Relaxed structures: Ccce AuSn4(010) on I4/mmm Ba2ZrO4(001)

2 cells of AuSn4(010) on 5 of Ba2ZrO4(001), with [10-1] along [2-10]; the film is strained by +1.5% and +1.2% in the plane and −1.4% along its normal. The learned potential PET-MAD placed the film on the substrate, for up to three pairs of terminations. DFT then relaxed up to 6 Å on each side of the interface, with the rest of the substrate held and the rest of the film rigid, and the same atoms of each slab alone.

The strained slab of Ccce AuSn4(010) alone (8 Au and 32 Sn atoms), relaxed in r2SCAN+rVV10:
40
Lattice="4.1816 8.3632 0 -8.3632 4.1816 0 0 0 22.4" pbc="T T F"
Au -5.237 3.151 6.464
Au 1.035 5.242 6.464
Sn -0.148 2.874 6.777
Sn -4.052 5.518 6.775
Sn 2.22 7.609 6.775
Sn -2.239 9.146 6.777
Sn -2.88 1.972 6.888
Sn -7.593 4.329 6.889
Sn -1.321 6.42 6.889
Sn -4.971 8.244 6.888
Sn -0.375 2.414 9.706
Sn -3.865 2.469 9.723
Sn -6.605 3.842 9.724
Sn -0.332 5.933 9.723
Sn -3.819 5.982 9.701
Sn 2.453 8.073 9.701
Sn -5.955 8.741 9.722
Sn -2.466 8.687 9.706
Au -2.099 4.199 11.205
Au -6.278 6.289 11.212
Au -0.006 8.38 11.212
Au -4.19 10.471 11.205
Sn -2.418 1.75 12.722
Sn 0.363 3.889 12.691
Sn -4.546 4.525 12.699
Sn -8.04 4.558 12.732
Sn -1.767 6.649 12.732
Sn 1.726 6.616 12.699
Sn -4.508 8.023 12.722
Sn -1.728 10.162 12.691
Sn -3.41 2.236 15.521
Sn -7.064 4.059 15.539
Sn -0.791 6.15 15.539
Sn -5.501 8.508 15.521
Sn 0.124 3.419 15.573
Sn -4.326 4.965 15.593
Sn 1.946 7.056 15.593
Sn -1.967 9.691 15.573
Au -1.058 1.058 15.893
Au -3.149 7.33 15.893
